Relaxed structures from a DFT study of Al on Ga's site at the threading mixed (a+c) dislocation in GaN (P63mc)

They can include metastable forms and reference structures, such as a clean host or a free molecule. Learned potentials proposed many of the starting structures, and made any amorphous part.

The host after the guest has left (336 Ga and 336 N atoms), relaxed in r2SCAN:
672
Lattice="19.2073 -19.3712 2.4399 18.9034 19.3712 -3.2153 0 0 10.3674" pbc="T T T"
N 21.713 9.224 -1.776
N 16.985 11.973 -1.839
N 23.347 11.994 -1.789
N 15.546 14.811 -1.77
N 20.184 11.982 -1.746
N 18.754 14.761 -1.641
N 21.934 14.76 -1.627
Ga 28.041 7.448 -1.502
Ga 13.709 10.1 -1.5
Ga 15.302 7.263 -1.359
Ga 26.459 10.158 -1.371
N 20.631 17.533 -1.424
N 17.457 17.56 -1.438
Ga 16.909 10.099 -1.25
Ga 15.377 12.914 -1.273
Ga 26.596 4.7 -1.16
Ga 24.914 7.424 -1.213
Ga 23.307 10.157 -1.179
Ga 24.949 12.911 -1.181
Ga 18.546 7.343 -1.134
Ga 21.748 7.4 -1.091
Ga 20.121 10.132 -1.139
Ga 18.594 12.891 -1.108
Ga 21.787 12.904 -1.081
Ga 23.467 4.685 -0.963
Ga 17.183 15.685 -0.977
Ga 20.314 4.615 -0.922
Ga 20.376 15.668 -0.926
Ga 35.315 0.98 -0.669
Ga 32.129 1.264 -0.73
Ga 22.257 1.877 -0.657
Ga 25.342 2.019 -0.739
Ga 19.084 18.448 -0.71
Ga 19.12 1.819 -0.631
Ga 27.331 -0.572 -0.47
Ga 30.317 -1.341 -0.407
N 7.076 4.64 -0.267
N 32.571 4.776 -0.328
Ga 12.843 0.528 -0.12
Ga 34.17 3.771 -0.132
N 10.351 4.568 -0.095
Ga 26.306 -3.588 0.013
Ga 9.876 0.835 0.04
Ga 6.726 0.908 0.047
N 8.861 7.393 -0.041
Ga 3.56 0.916 0.055
N 10.53 10.192 0.14
N 12.119 7.309 0.249
Ga 16.8 -3.805 0.319
Ga 29.803 -3.642 0.341
Ga 5.439 3.694 0.272
Ga 8.649 3.659 0.344
N 29.551 4.803 0.33
Ga 28.067 -6.343 0.385
N 31.601 -4.604 0.351
N 13.721 4.393 0.425
N 27.991 7.463 0.441
Ga 7.207 6.468 0.47
N 13.733 10.15 0.47
Ga 11.923 3.565 0.573
N 15.329 7.266 0.613
N 26.413 10.179 0.574
N 12.208 -4.777 0.732
Ga 31.185 4.036 0.743
Ga 10.424 6.405 0.663
N 24.895 7.415 0.734
N 16.921 10.112 0.714
N 15.381 12.949 0.692
Ga 15.404 -6.594 0.839
N 26.591 4.678 0.785
N 18.561 7.327 0.829
N 20.117 10.135 0.817
N 23.284 10.165 0.771
N 24.901 12.942 0.768
N 10.649 -7.442 0.89
Ga 31.361 -6.446 0.871
N 17.117 4.496 0.931
Ga 29.61 6.602 0.936
N 21.753 7.38 0.863
Ga 12.083 9.188 0.906
N 18.579 12.912 0.851
N 21.757 12.926 0.873
N 33.491 -1.709 0.991
N 28.65 1.973 0.98
N 20.345 4.583 1.038
N 23.501 4.633 0.989
Ga 13.672 6.276 1.041
N 17.137 15.715 0.983
N 20.329 15.7 1.031
Ga 13.846 -9.276 1.083
Ga 28.023 9.267 1.068
Ga 13.709 12.025 1.141
N 7.558 -7.392 1.238
Ga 13.852 -4.069 1.191
N 32.178 1.311 1.212
N 25.452 1.89 1.22
Ga 15.286 9.154 1.22
N 19.037 18.485 1.244
Ga 12.282 -6.59 1.341
N 9.229 -4.671 1.272
Ga 33.172 -3.612 1.3
N 35.332 1.014 1.292
N 19.151 1.777 1.327
N 22.304 1.84 1.299
Ga 26.507 6.521 1.298
Ga 24.885 9.244 1.338
N 30.3 -0.648 1.416
N 15.999 1.632 1.354
Ga 28.203 3.802 1.351
Ga 16.952 6.388 1.414
Ga 18.516 9.192 1.417
Ga 16.946 11.969 1.379
Ga 23.348 11.989 1.445
Ga 15.456 14.782 1.435
Ga 10.697 -9.244 1.508
N 6.166 -4.611 1.5
N 27.394 -0.874 1.504
Ga 20.187 6.449 1.546
Ga 23.368 6.487 1.506
Ga 21.721 9.227 1.456
Ga 20.166 11.974 1.481
N 11.198 -1.991 1.569
N 21.083 -0.967 1.646
N 24.246 -0.921 1.585
Ga 15.586 3.505 1.585
Ga 25.121 3.75 1.649
Ga 18.712 14.739 1.581
Ga 21.909 14.743 1.602
N 8.056 -1.853 1.689
N 14.76 -1.373 1.707
N 17.902 -1.063 1.719
Ga 35.142 -0.868 1.733
Ga 18.797 3.648 1.739
Ga 21.982 3.703 1.749
Ga 9.171 -6.51 1.784
N 4.895 -1.835 1.766
Ga 32.126 -0.605 1.821
N 12.825 0.562 1.81
N 34.153 3.86 1.795
Ga 17.426 17.526 1.785
Ga 20.6 17.509 1.803
Ga 10.834 -3.83 1.855
N 23.053 -3.71 1.936
Ga 27.124 1.027 1.877
Ga 30.259 1.303 1.856
N 19.884 -3.754 2.018
N 26.291 -3.678 1.976
N 3.585 0.94 2.011
N 6.75 0.937 2.002
N 9.89 0.878 1.992
Ga 23.941 0.954 2.002
N 23.066 -14.724 2.13
Ga 7.771 -3.713 2.139
Ga 17.659 0.824 2.1
Ga 20.79 0.908 2.061
Ga 33.814 2.009 2.052
N 19.897 -14.723 2.19
N 21.635 -6.485 2.192
N 24.836 -6.452 2.179
N 5.466 3.718 2.23
N 21.631 -11.977 2.276
N 24.829 -11.964 2.265
N 23.278 -9.218 2.271
N 26.496 -9.194 2.341
N 16.777 -3.888 2.257
Ga 4.639 -3.695 2.261
N 29.625 -3.667 2.297
Ga 25.888 -1.784 2.311
Ga 29.03 -1.754 2.316
Ga 14.647 0.57 2.253
N 8.68 3.696 2.307
N 16.78 -14.662 2.378
N 18.473 -11.971 2.437
N 20.099 -9.246 2.365
N 18.481 -6.542 2.376
N 28.08 -6.419 2.352
Ga 19.558 -1.887 2.431
Ga 22.724 -1.836 2.359
Ga 12.876 -1.409 2.411
Ga 9.704 -1.009 2.392
N 7.233 6.49 2.431
Ga 19.595 -18.453 2.52
Ga 16.392 -2.042 2.533
Ga 3.347 -0.926 2.495
Ga 6.519 -0.934 2.458
N 11.954 3.592 2.531
N 16.939 -9.262 2.625
N 31.118 3.757 2.558
N 10.46 6.428 2.63
Ga 21.472 -15.685 2.726
Ga 21.508 -4.617 2.686
Ga 24.698 -4.57 2.659
Ga 11.558 1.693 2.724
Ga 2.034 1.844 2.734
Ga 5.205 1.849 2.718
Ga 8.379 1.814 2.735
Ga 18.334 -15.679 2.83
N 15.328 -11.945 2.757
N 15.345 -6.566 2.778
N 31.361 -6.35 2.823
Ga 27.961 -4.525 2.821
Ga 20.063 -12.919 2.944
Ga 23.223 -12.905 2.861
Ga 21.704 -10.148 2.945
Ga 24.88 -10.119 2.926
Ga 23.253 -7.36 2.85
Ga 26.455 -7.322 2.921
Ga 18.398 -4.686 2.858
Ga 32.694 4.699 2.89
N 29.567 6.517 2.869
N 12.114 9.194 2.879
N 13.79 -9.246 3.023
Ga 20.099 -7.407 2.955
N 13.731 -3.786 3.009
Ga 7.096 4.615 2.955
N 13.729 6.292 3.019
N 27.98 9.232 3.009
Ga 18.557 -10.164 3.123
Ga 28.085 -10.117 3.065
Ga 10.354 4.527 3.117
N 13.718 12.062 3.112
Ga 16.935 -12.888 3.18
N 12.201 -11.905 3.226
Ga 16.975 -7.445 3.24
Ga 29.68 -7.296 3.205
N 26.457 6.492 3.242
Ga 8.849 7.383 3.177
N 15.31 9.164 3.19
N 12.219 -6.533 3.281
Ga 15.323 -4.727 3.334
N 33.11 -3.554 3.252
N 28.13 3.756 3.301
N 24.857 9.233 3.284
N 16.961 11.989 3.346
N 10.641 -9.212 3.449
Ga 31.312 -4.431 3.411
N 16.976 6.375 3.379
N 18.528 9.193 3.378
N 21.712 9.22 3.409
Ga 10.49 10.199 3.356
N 20.175 11.986 3.438
N 23.343 11.994 3.395
N 15.47 14.83 3.408
Ga 15.416 -10.151 3.455
N 15.528 3.515 3.526
N 20.176 6.429 3.502
N 23.335 6.462 3.454
Ga 12.076 7.292 3.458
N 18.726 14.769 3.542
Ga 13.831 -12.808 3.622
N 25.059 3.708 3.588
Ga 29.764 4.705 3.558
N 21.924 14.762 3.557
Ga 13.845 -7.451 3.679
N 9.11 -6.468 3.728
N 35.099 -0.837 3.686
N 18.756 3.619 3.697
N 21.933 3.663 3.701
Ga 13.754 4.41 3.658
Ga 28.059 7.433 3.685
Ga 13.68 10.15 3.669
N 17.424 17.575 3.746
N 10.738 -3.746 3.79
N 32.114 -0.539 3.753
N 27.026 1 3.827
N 30.206 1.309 3.786
Ga 15.295 7.279 3.821
Ga 26.461 10.153 3.814
N 20.617 17.536 3.76
Ga 12.269 -10.114 3.884
Ga 16.899 10.109 3.931
Ga 15.348 12.933 3.908
Ga 12.355 -4.733 3.978
N 17.606 0.783 4.049
N 20.728 0.859 4.013
N 23.864 0.9 3.952
N 33.843 2.089 3.993
Ga 26.63 4.715 4.017
Ga 18.546 7.346 4.049
Ga 24.921 7.422 3.971
Ga 20.119 10.133 4.043
Ga 23.307 10.156 4.004
Ga 24.947 12.909 4.003
Ga 10.713 -7.422 4.135
N 7.703 -3.664 4.085
Ga 17.075 4.548 4.142
Ga 21.755 7.393 4.092
Ga 18.581 12.897 4.074
Ga 21.783 12.905 4.103
N 4.583 -3.656 4.212
Ga 33.448 -1.743 4.195
N 14.607 0.542 4.185
Ga 23.496 4.662 4.218
Ga 17.15 15.698 4.196
N 22.65 -1.891 4.313
N 25.797 -1.843 4.263
N 28.92 -1.739 4.259
N 12.819 -1.334 4.346
Ga 28.546 2.086 4.286
Ga 20.323 4.614 4.262
Ga 20.363 15.671 4.256
N 19.496 -1.943 4.386
N 9.643 -0.957 4.352
N 3.293 -0.886 4.449
N 6.46 -0.887 4.414
Ga 32.129 1.346 4.364
Ga 25.409 1.937 4.412
N 19.616 -18.425 4.477
Ga 7.582 -7.393 4.48
Ga 9.257 -4.697 4.516
N 16.384 -2.12 4.484
Ga 30.315 -0.515 4.494
Ga 35.3 0.966 4.51
Ga 22.273 1.873 4.525
Ga 19.068 18.45 4.474
N 21.445 -4.662 4.638
N 24.641 -4.612 4.617
Ga 15.976 1.706 4.576
Ga 19.124 1.821 4.551
N 21.493 -15.664 4.68
Ga 6.157 -4.628 4.736
Ga 27.297 -0.755 4.736
N 11.493 1.777 4.682
N 1.985 1.883 4.689
N 5.16 1.889 4.674
N 8.338 1.863 4.692
N 18.346 -15.651 4.779
N 23.237 -12.889 4.816
N 23.231 -7.379 4.807
N 18.316 -4.744 4.804
N 27.906 -4.536 4.778
Ga 11.146 -2.079 4.802
Ga 24.199 -0.877 4.822
N 32.568 4.772 4.832
N 20.061 -12.904 4.894
N 21.692 -10.148 4.897
N 24.891 -10.114 4.885
N 20.054 -7.429 4.903
N 26.462 -7.328 4.889
Ga 8.024 -1.888 4.916
Ga 14.73 -1.291 4.943
Ga 17.878 -1.001 4.941
Ga 21.048 -0.925 4.873
N 7.076 4.644 4.917
N 28.113 -10.109 5.032
Ga 4.865 -1.857 4.994
Ga 34.168 3.789 5.036
N 16.915 -12.865 5.121
N 18.526 -10.163 5.068
Ga 12.843 0.53 5.063
N 10.349 4.572 5.089
N 8.863 7.406 5.145
Ga 18.073 -17.512 5.23
N 16.908 -7.473 5.183
N 29.714 -7.283 5.179
Ga 23.011 -3.671 5.161
Ga 26.201 -3.612 5.194
Ga 9.875 0.836 5.223
Ga 3.558 0.916 5.239
Ga 6.724 0.909 5.231
N 15.204 -4.818 5.272
Ga 19.864 -3.712 5.25
N 10.536 10.226 5.328
Ga 19.952 -14.759 5.425
Ga 23.104 -14.75 5.359
N 15.367 -10.162 5.397
Ga 21.632 -6.457 5.425
Ga 24.81 -6.415 5.407
N 31.273 -4.363 5.396
N 12.117 7.318 5.432
Ga 21.664 -11.988 5.509
Ga 24.841 -11.97 5.492
Ga 23.284 -9.206 5.501
Ga 16.795 -3.804 5.503
Ga 29.391 -3.434 5.456
Ga 5.439 3.696 5.456
Ga 8.648 3.661 5.528
N 29.717 4.681 5.531
Ga 16.86 -14.715 5.615
N 13.78 -12.833 5.554
Ga 20.127 -9.237 5.602
Ga 26.482 -9.175 5.565
N 13.771 -7.485 5.619
Ga 18.503 -6.511 5.617
Ga 28.027 -6.345 5.584
N 13.717 4.397 5.607
N 28.027 7.427 5.623
N 13.735 10.15 5.641
Ga 18.53 -11.989 5.674
Ga 7.21 6.475 5.654
N 12.21 -10.143 5.822
Ga 11.921 3.567 5.756
Ga 10.423 6.41 5.847
N 15.328 7.267 5.793
N 26.427 10.165 5.758
Ga 16.992 -9.268 5.868
N 12.206 -4.777 5.916
Ga 31.314 3.74 5.949
N 24.903 7.417 5.917
N 16.921 10.114 5.897
N 15.393 12.962 5.88
Ga 15.413 -11.97 6.011
Ga 15.404 -6.592 6.023
Ga 31.273 -6.272 5.964
N 26.615 4.695 5.956
N 18.56 7.328 6.012
N 21.752 7.384 6.044
N 20.117 10.136 6
N 23.287 10.165 5.955
N 18.584 12.915 6.034
N 24.907 12.937 5.952
N 10.648 -7.443 6.075
N 17.116 4.497 6.112
Ga 29.658 6.527 6.071
Ga 12.083 9.195 6.09
N 21.76 12.926 6.056
N 33.434 -1.691 6.175
N 32.007 1.9 6.192
N 28.569 2 6.238
N 20.344 4.586 6.22
N 23.496 4.649 6.164
Ga 13.671 6.278 6.224
Ga 28.04 9.242 6.244
N 17.171 15.729 6.157
N 20.34 15.702 6.212
Ga 13.85 -9.275 6.265
Ga 13.745 11.992 6.318
N 7.556 -7.394 6.423
Ga 13.849 -4.068 6.376
Ga 33.063 -3.607 6.415
N 30.357 -0.466 6.411
N 25.398 1.936 6.357
Ga 15.292 9.148 6.401
N 19.042 18.489 6.427
Ga 12.287 -11.937 6.47
Ga 12.281 -6.59 6.525
N 9.227 -4.671 6.456
N 35.263 1.028 6.478
N 15.996 1.632 6.537
N 19.145 1.779 6.509
N 22.29 1.848 6.479
Ga 26.518 6.528 6.485
Ga 24.89 9.245 6.521
N 27.24 -0.715 6.648
Ga 28.226 3.845 6.564
Ga 16.953 6.388 6.597
Ga 18.518 9.192 6.6
Ga 21.721 9.229 6.639
Ga 16.958 11.967 6.564
Ga 23.351 11.988 6.628
Ga 15.534 14.793 6.631
Ga 10.7 -9.247 6.692
N 6.162 -4.611 6.685
Ga 20.187 6.452 6.728
Ga 23.367 6.497 6.686
Ga 20.17 11.974 6.665
N 11.196 -1.991 6.753
N 21.067 -0.963 6.831
N 24.21 -0.899 6.778
Ga 15.587 3.505 6.77
Ga 25.115 3.779 6.812
Ga 18.733 14.741 6.766
Ga 21.917 14.743 6.786
N 8.053 -1.853 6.873
N 4.889 -1.834 6.95
N 14.757 -1.374 6.89
N 17.896 -1.063 6.904
Ga 35.104 -0.857 6.916
Ga 18.796 3.649 6.921
Ga 21.98 3.71 6.93
Ga 9.17 -6.511 6.968
Ga 10.833 -3.831 7.038
N 12.823 0.561 6.993
Ga 30.263 1.366 6.962
N 34.113 3.89 6.999
Ga 17.435 17.535 6.972
Ga 20.604 17.511 6.987
N 23.028 -3.704 7.119
Ga 31.984 -0.907 7.109
Ga 27.011 1.13 7.094
N 18.028 -17.469 7.186
N 19.875 -3.753 7.202
N 26.212 -3.633 7.151
N 3.576 0.941 7.195
N 6.746 0.937 7.186
N 9.888 0.877 7.175
Ga 20.781 0.912 7.244
Ga 23.922 0.976 7.188
Ga 33.756 2.044 7.231
N 23.067 -14.721 7.315
Ga 7.769 -3.714 7.323
N 29.289 -3.182 7.335
Ga 17.655 0.824 7.284
N 19.898 -14.724 7.375
N 21.634 -6.484 7.377
N 24.834 -6.437 7.367
N 16.773 -3.889 7.441
Ga 4.634 -3.695 7.444
Ga 28.913 -1.313 7.415
Ga 14.645 0.569 7.436
N 5.462 3.719 7.414
N 21.633 -11.976 7.461
N 24.834 -11.955 7.451
N 20.1 -9.246 7.55
N 23.28 -9.214 7.456
N 26.506 -9.164 7.529
Ga 22.707 -1.83 7.545
Ga 25.86 -1.75 7.499
N 8.677 3.695 7.491
N 16.79 -14.657 7.56
N 18.477 -11.97 7.62
N 18.48 -6.543 7.561
N 28.099 -6.315 7.55
Ga 19.551 -1.886 7.617
Ga 12.874 -1.408 7.595
Ga 9.702 -1.009 7.575
Ga 6.516 -0.934 7.641
N 7.231 6.489 7.614
Ga 19.591 -18.457 7.704
Ga 16.388 -2.042 7.717
Ga 3.34 -0.926 7.678
N 11.953 3.589 7.714
N 16.94 -9.263 7.811
Ga 24.676 -4.554 7.85
N 10.459 6.424 7.813
Ga 21.473 -15.685 7.91
Ga 21.498 -4.617 7.871
Ga 11.556 1.692 7.907
Ga 2.023 1.845 7.918
Ga 5.2 1.849 7.902
Ga 8.376 1.813 7.918
Ga 18.334 -15.683 8.012
Ga 23.227 -12.901 8.045
N 15.333 -11.945 7.954
Ga 23.256 -7.356 8.035
N 15.345 -6.567 7.962
N 31.393 -6.296 7.966
Ga 18.393 -4.687 8.043
Ga 27.964 -4.368 8.001
N 30.947 3.661 8.009
N 29.549 6.531 8.016
Ga 20.064 -12.919 8.128
Ga 21.707 -10.147 8.129
Ga 24.889 -10.105 8.11
Ga 20.099 -7.408 8.139
Ga 26.475 -7.277 8.103
Ga 7.093 4.614 8.138
Ga 32.642 4.671 8.128
N 12.125 9.179 8.062
Ga 28.09 -10.1 8.248
N 13.791 -9.247 8.205
N 13.73 -3.787 8.194
N 13.732 6.284 8.202
N 27.978 9.238 8.187
Ga 18.558 -10.164 8.307
Ga 10.353 4.524 8.3
N 13.787 11.974 8.287
Ga 16.939 -12.888 8.365
N 12.218 -11.906 8.406
Ga 16.974 -7.446 8.425
Ga 29.695 -7.248 8.381
N 33.193 -3.514 8.412
N 26.45 6.491 8.43
Ga 8.848 7.379 8.359
N 15.332 9.134 8.372
N 12.219 -6.535 8.465
Ga 15.322 -4.729 8.518
N 28.07 3.739 8.483
N 24.857 9.234 8.468
Ga 10.496 10.181 8.534
Ga 15.414 -10.155 8.64
N 10.647 -9.217 8.633
N 16.981 6.365 8.562
N 23.323 6.477 8.635
Ga 12.077 7.281 8.641
N 18.535 9.187 8.561
N 30.673 2.289 8.666
N 15.528 3.511 8.71
N 20.174 6.429 8.685
Ga 13.824 -12.851 8.79
Ga 31.702 -4.604 8.836
N 25.005 3.752 8.757
Ga 13.754 4.405 8.842
Ga 29.585 4.793 8.795
Ga 13.845 -7.453 8.861
N 9.112 -6.471 8.911
N 35.106 -0.818 8.865
N 18.752 3.616 8.88
N 21.918 3.668 8.884
N 10.738 -3.748 8.974
N 31.998 -0.597 8.972
N 26.886 1.163 9.024
Ga 12.273 -10.122 9.067
N 29.026 -0.335 9.056
N 23.845 0.919 9.142
Ga 12.354 -4.735 9.161
N 17.605 0.78 9.233
N 20.721 0.857 9.196
N 33.812 2.064 9.19
Ga 10.715 -7.427 9.318
N 7.705 -3.665 9.269
Ga 17.075 4.543 9.328
N 4.589 -3.658 9.395
Ga 33.479 -1.698 9.423
N 14.607 0.54 9.369
Ga 28.646 1.93 9.377
N 22.684 -1.882 9.501
N 25.903 -1.792 9.461
N 12.821 -1.336 9.53
N 9.644 -0.958 9.535
N 19.509 -1.943 9.572
N 3.296 -0.886 9.633
N 6.462 -0.888 9.597
N 19.592 -18.422 9.662
Ga 7.588 -7.401 9.662
Ga 9.258 -4.699 9.699
N 16.389 -2.121 9.669
N 21.467 -4.654 9.825
N 24.701 -4.578 9.814
Ga 15.976 1.704 9.761
N 21.484 -15.663 9.864
Ga 6.161 -4.631 9.919
N 11.494 1.776 9.866
N 1.987 1.884 9.872
N 5.161 1.888 9.857
N 8.339 1.861 9.875
N 18.323 -15.647 9.963
N 23.235 -12.887 10
N 23.246 -7.367 9.991
N 18.323 -4.745 9.989
N 28.053 -4.49 9.988
Ga 11.147 -2.08 9.986
Ga 24.24 -0.862 9.996
N 20.054 -12.903 10.079
N 21.695 -10.143 10.081
N 24.895 -10.108 10.068
N 20.059 -7.426 10.087
N 26.487 -7.314 10.067
Ga 8.025 -1.889 10.099
Ga 14.733 -1.292 10.127
Ga 17.885 -1.003 10.125
Ga 21.065 -0.926 10.056
N 28.116 -10.112 10.214
Ga 4.868 -1.858 10.178
N 16.904 -12.863 10.308
N 18.523 -10.163 10.253
Ga 23.042 -3.664 10.346
Ga 18.046 -17.507 10.411
N 16.907 -7.48 10.368
N 29.758 -7.298 10.355
Ga 19.875 -3.713 10.434
Ga 23.099 -14.749 10.542
N 15.208 -4.82 10.456
Ga 19.941 -14.758 10.608
N 15.352 -10.18 10.583
Ga 21.64 -6.453 10.608
Ga 24.833 -6.401 10.587
N 13.723 -12.89 10.742
Ga 21.661 -11.986 10.692
Ga 24.841 -11.967 10.674
Ga 23.288 -9.2 10.684
Ga 26.488 -9.17 10.745
Ga 16.841 -14.708 10.805
Ga 20.126 -9.236 10.786
N 13.771 -7.487 10.802
Ga 18.503 -6.515 10.8
Ga 18.522 -11.988 10.859
N 12.207 -10.146 11.008
Ga 16.983 -9.279 11.05
Ga 15.38 -11.997 11.183
Ga 12.262 -11.936 11.656
N 18.033 -17.462 12.363
